Relaxed structures: amorphous Zn0.6B0.4O1.2 on 4H-SiC

The learned potential PET-MAD made the insulator by melting and quenching. DFT then relaxed each cell, the stacks only partly.

A periodic stack with two interfaces, and hydrogen caps where the channel is cut (B24C120H24O84Si120Zn36), relaxed in r2SCAN:
408
Lattice="9.2284 5.328 0 -9.2284 5.328 0 0 0 46.8471" pbc="T T T"
Si -0.012 0.009 0.022
Si -6.182 5.265 0.012
Si -1.505 7.999 0.016
Si -1.538 2.663 0.072
Si 6.171 5.283 0.104
C -4.612 4.427 0.611
C 1.555 4.444 0.558
C 4.604 4.418 0.632
C -1.541 4.467 0.584
C -6.141 7.072 0.57
C -3.061 7.121 0.625
C 0.035 7.094 0.576
C 3.075 7.098 0.568
C 0.006 1.788 0.651
C 6.155 7.086 0.652
C -1.52 9.753 0.683
C 1.52 9.766 0.672
Si 0.003 1.778 2.525
Si -4.613 4.436 2.506
Si -1.536 4.449 2.496
Si 1.541 4.444 2.483
Si 4.607 4.432 2.516
Si -6.149 7.096 2.495
Si -3.075 7.108 2.512
Si 0.009 7.099 2.497
Si 3.074 7.1 2.494
Si 6.152 7.101 2.53
Si -1.533 9.763 2.538
Si 1.533 9.766 2.532
C -1.538 0.888 3.142
C 1.538 0.888 3.142
C -6.152 3.552 3.142
C -3.076 3.552 3.142
C 0 3.552 3.142
C 3.076 3.552 3.142
C 6.152 3.552 3.142
C -4.614 6.216 3.142
C -1.538 6.216 3.142
C 1.538 6.216 3.142
C 4.614 6.216 3.142
C 0 8.88 3.142
Si -1.538 0.888 5.036
Si 1.538 0.888 5.036
Si -6.152 3.552 5.036
Si -3.076 3.552 5.036
Si 0 3.552 5.036
Si 3.076 3.552 5.036
Si 6.152 3.552 5.036
Si -4.614 6.216 5.036
Si -1.538 6.216 5.036
Si 1.538 6.216 5.036
Si 4.614 6.216 5.036
Si 0 8.88 5.036
C -3.076 1.776 5.666
C 0 1.776 5.666
C 3.076 1.776 5.666
C -7.69 4.44 5.666
C -4.614 4.44 5.666
C -1.538 4.44 5.666
C 1.538 4.44 5.666
C 4.614 4.44 5.666
C 7.69 4.44 5.666
C -3.076 7.104 5.666
C 0 7.104 5.666
C 3.076 7.104 5.666
Si -3.076 1.776 7.554
Si 0 1.776 7.554
Si 3.076 1.776 7.554
Si -7.69 4.44 7.554
Si -4.614 4.44 7.554
Si -1.538 4.44 7.554
Si 1.538 4.44 7.554
Si 4.614 4.44 7.554
Si 7.69 4.44 7.554
Si -3.076 7.104 7.554
Si 0 7.104 7.554
Si 3.076 7.104 7.554
C 0 0 8.178
C -4.614 2.664 8.178
C -1.538 2.664 8.178
C 1.538 2.664 8.178
C 4.614 2.664 8.178
C -6.152 5.328 8.178
C -3.076 5.328 8.178
C 0 5.328 8.178
C 3.076 5.328 8.178
C 6.152 5.328 8.178
C -1.538 7.992 8.178
C 1.538 7.992 8.178
Si 0 0 10.071
Si -4.614 2.664 10.071
Si -1.538 2.664 10.071
Si 1.538 2.664 10.071
Si 4.614 2.664 10.071
Si -6.152 5.328 10.071
Si -3.076 5.328 10.071
Si 0 5.328 10.071
Si 3.076 5.328 10.071
Si 6.152 5.328 10.071
Si -1.538 7.992 10.071
Si 1.538 7.992 10.071
C -3.076 1.776 10.702
C 0 1.776 10.702
C 3.076 1.776 10.702
C -7.69 4.44 10.702
C -4.614 4.44 10.702
C -1.538 4.44 10.702
C 1.538 4.44 10.702
C 4.614 4.44 10.702
C 7.69 4.44 10.702
C -3.076 7.104 10.702
C 0 7.104 10.702
C 3.076 7.104 10.702
H -3.076 1.776 11.772
H 0 1.776 11.772
H 3.076 1.776 11.772
H -7.69 4.44 11.772
H -4.614 4.44 11.772
H -1.538 4.44 11.772
H 1.538 4.44 11.772
H 4.614 4.44 11.772
H 7.69 4.44 11.772
H -3.076 7.104 11.772
H 0 7.104 11.772
H 3.076 7.104 11.772
H -3.076 1.776 15.632
H 0 1.776 15.632
H 3.076 1.776 15.632
H -7.69 4.44 15.632
H -4.614 4.44 15.632
H -1.538 4.44 15.632
H 1.538 4.44 15.632
H 4.614 4.44 15.632
H 7.69 4.44 15.632
H -3.076 7.104 15.632
H 0 7.104 15.632
H 3.076 7.104 15.632
C -3.076 1.776 16.702
C 0 1.776 16.702
C 3.076 1.776 16.702
C -7.69 4.44 16.702
C -4.614 4.44 16.702
C -1.538 4.44 16.702
C 1.538 4.44 16.702
C 4.614 4.44 16.702
C 7.69 4.44 16.702
C -3.076 7.104 16.702
C 0 7.104 16.702
C 3.076 7.104 16.702
Si 0 0 17.333
Si -4.614 2.664 17.333
Si -1.538 2.664 17.333
Si 1.538 2.664 17.333
Si 4.614 2.664 17.333
Si -6.152 5.328 17.333
Si -3.076 5.328 17.333
Si 0 5.328 17.333
Si 3.076 5.328 17.333
Si 6.152 5.328 17.333
Si -1.538 7.992 17.333
Si 1.538 7.992 17.333
C 0 0 19.227
C -4.614 2.664 19.227
C -1.538 2.664 19.227
C 1.538 2.664 19.227
C 4.614 2.664 19.227
C -6.152 5.328 19.227
C -3.076 5.328 19.227
C 0 5.328 19.227
C 3.076 5.328 19.227
C 6.152 5.328 19.227
C -1.538 7.992 19.227
C 1.538 7.992 19.227
Si -3.076 1.776 19.85
Si 0 1.776 19.85
Si 3.076 1.776 19.85
Si -7.69 4.44 19.85
Si -4.614 4.44 19.85
Si -1.538 4.44 19.85
Si 1.538 4.44 19.85
Si 4.614 4.44 19.85
Si 7.69 4.44 19.85
Si -3.076 7.104 19.85
Si 0 7.104 19.85
Si 3.076 7.104 19.85
C -3.076 1.776 21.738
C 0 1.776 21.738
C 3.076 1.776 21.738
C -7.69 4.44 21.738
C -4.614 4.44 21.738
C -1.538 4.44 21.738
C 1.538 4.44 21.738
C 4.614 4.44 21.738
C 7.69 4.44 21.738
C -3.076 7.104 21.738
C 0 7.104 21.738
C 3.076 7.104 21.738
Si -1.538 0.888 22.369
Si 1.538 0.888 22.369
Si -6.152 3.552 22.369
Si -3.076 3.552 22.369
Si 0 3.552 22.369
Si 3.076 3.552 22.369
Si 6.152 3.552 22.369
Si -4.614 6.216 22.369
Si -1.538 6.216 22.369
Si 1.538 6.216 22.369
Si 4.614 6.216 22.369
Si 0 8.88 22.369
C -1.538 0.888 24.262
C 1.538 0.888 24.262
C -6.152 3.552 24.262
C -3.076 3.552 24.262
C 0 3.552 24.262
C 3.076 3.552 24.262
C 6.152 3.552 24.262
C -4.614 6.216 24.262
C -1.538 6.216 24.262
C 1.538 6.216 24.262
C 4.614 6.216 24.262
C 0 8.88 24.262
Si 0.006 1.773 24.898
Si -4.604 4.444 24.864
Si -1.534 4.428 24.876
Si 1.535 4.45 24.923
Si 4.604 4.447 24.904
Si 7.685 4.446 24.906
Si -6.148 7.102 24.884
Si -3.074 7.093 24.855
Si -0.008 7.1 24.893
Si 3.064 7.106 24.911
Si 6.149 7.104 24.917
Si 1.535 9.767 24.904
C -1.53 4.397 26.741
C -4.585 4.46 26.726
C -3.074 7.072 26.716
C 0.024 1.766 26.774
C -7.697 4.443 26.807
C 1.523 4.476 26.838
C 4.577 4.451 26.801
C 7.664 4.456 26.824
C -6.128 7.103 26.771
C -0.049 7.098 26.793
C 3.037 7.128 26.815
C 6.133 7.111 26.853
Si -6.119 5.328 27.347
Si -4.585 7.987 27.314
Si -1.595 7.991 27.335
Si 0 0.01 27.445
Si -1.493 2.638 27.421
Si -4.654 2.716 27.366
Si 1.573 2.679 27.418
Si -3.027 5.296 27.362
Si -0.058 5.314 27.428
Si 6.091 5.323 27.481
Si 3.052 5.368 27.515
Si 1.462 7.992 27.45
O -4.272 7.98 28.933
O 1.695 2.645 28.998
O -4.801 2.967 29.012
O -5.919 5.162 28.978
O -2.793 5.273 29.022
O -1.835 7.993 29.034
O -1.362 2.561 29.067
O -0.364 5.315 29.067
O 5.954 5.318 29.133
O 9.189 5.329 29.107
O 3.086 5.537 29.147
O 1.218 7.969 29.077
B -5.633 3.947 29.584
B -3.1 7.816 29.62
B -1.583 5.157 29.728
Zn 0.357 1.767 29.95
Zn 6.502 6.895 29.988
Zn -0.258 8.937 30.058
Zn 2.361 7.005 30.444
Zn 4.288 4.783 30.516
O -6.225 3.684 30.747
O -3.202 7.51 30.927
O -1.577 5.002 31.083
O 3.784 2.881 31.279
B 2.347 2.91 31.437
B -4.476 7.215 31.412
O 1.865 4.135 31.456
O 1.615 1.714 31.567
O -2.946 2.343 31.619
Zn -6.577 5.357 31.64
O 4.119 6.559 31.687
Zn 0.224 5.006 31.922
O -4.714 6.007 31.934
O -0.874 8.997 31.865
B 4.982 7.618 32.042
O 1.254 6.728 32.076
O 6.043 4.543 32.312
Zn -3.168 4.686 32.267
O -4.585 3.355 32.822
B -1.874 9.398 32.781
Zn 0.542 8.237 33.02
O -7.522 4.541 33.181
B 5.229 4.965 33.346
Zn 2.746 6.196 33.265
O 7.995 5.418 33.526
O 3.968 4.577 33.596
O -0.014 4.193 33.697
Zn 0.625 0.554 33.899
O -2.162 8.501 33.89
Zn -5.903 4.054 34.085
O 5.771 5.931 34.239
O -2.749 4.762 34.263
B 7.13 6.086 34.341
O 3.044 7.581 34.726
Zn -1.514 3.449 34.883
B 0.589 4.532 34.867
O -0.119 7.838 34.902
O 1.657 5.388 34.996
B -1.511 7.922 34.954
B -3.747 4.598 35.179
O -4.882 5.329 35.218
O -1.638 1.574 35.32
Zn 3.254 4.26 35.398
O 1.086 1.042 35.675
O 3.102 2.394 35.829
Zn 4.626 7.253 35.804
Zn 1.5 7.278 35.875
O 0.062 3.937 35.988
O -2.277 7.472 36.008
O -3.545 3.552 36.149
B 2.191 1.506 36.348
Zn -4.271 7.155 36.39
O 4.162 5.55 36.54
Zn -0.568 1.008 36.83
B 4.863 4.921 37.528
O 2.282 8.132 37.47
O -6.89 6.413 37.667
O 4.693 3.618 37.792
Zn -1.909 6.81 37.841
O -0.357 9.97 37.782
Zn 0.191 4.042 37.877
Zn -3.332 4.438 37.89
Zn -7.66 4.681 38.09
O -3.834 6.346 38.138
O 5.791 5.753 38.172
O -0.675 2.261 38.257
O -1.437 4.985 38.287
Zn 3.263 2.635 38.636
B -0.994 9.097 38.643
O -0.576 7.817 38.827
B 2.587 8.025 38.809
O 1.788 3.965 38.977
B 6.676 5.441 39.143
O 3.73 7.448 39.311
O 7.13 4.175 39.359
B -1.234 2.21 39.48
O -4.194 4.1 39.58
O 1.803 8.761 39.694
O 7.209 6.456 39.901
B -4.833 3.03 40.134
B 1.677 4.523 40.229
Zn -1.113 5.036 40.226
Zn -4.175 6.057 40.258
O -1.085 3.124 40.466
O 0.816 5.564 40.469
O -5.613 7.404 40.469
Zn 0.502 7.514 40.535
O -2.303 6.368 40.944
O 2.385 3.979 41.307
B 3.048 2.768 41.486
O -4.795 2.903 41.49
Zn -1.929 2.082 41.944
B -1.949 7.169 41.999
B -4.136 3.968 42.14
O -4.688 5.192 42.255
O -0.589 7.414 42.254
O -2.887 3.685 42.646
O 3.074 2.3 42.806
O -2.943 7.682 42.803
O -0.155 2.067 43.01
O 6.37 6.035 42.958
Zn 1.44 1.033 43.249
O -7.599 4.477 43.28
Zn -4.282 6.425 43.681
Zn -0.036 7.219 44.138
Zn -1.371 0.825 44.218
Zn 4.895 6.248 44.178
Zn -2.822 8.928 44.229
Zn -0.01 3.535 44.251
Zn 3.077 3.539 44.308
Zn -3.089 3.675 44.512
B 1.981 9.506 44.517
O 3.273 5.304 45.089
O 0.035 5.356 45.07
O -4.551 7.975 45.149
O 1.545 8.263 45.142
O 1.547 2.679 45.191
O -6.352 5.019 45.224
O -3.231 5.447 45.186
O 4.676 7.913 45.195
O -1.428 8.009 45.236
O -0.006 0.039 45.264
O -1.565 2.68 45.267
O 6.207 5.19 45.322
Si 1.54 2.646 46.84
Si 0.014 5.33 46.752
Si 3.113 5.323 46.762
Si -3.103 5.373 46.822
Si -4.592 7.973 46.821
Si 1.552 8.034 46.84
Si 4.626 7.97 46.84
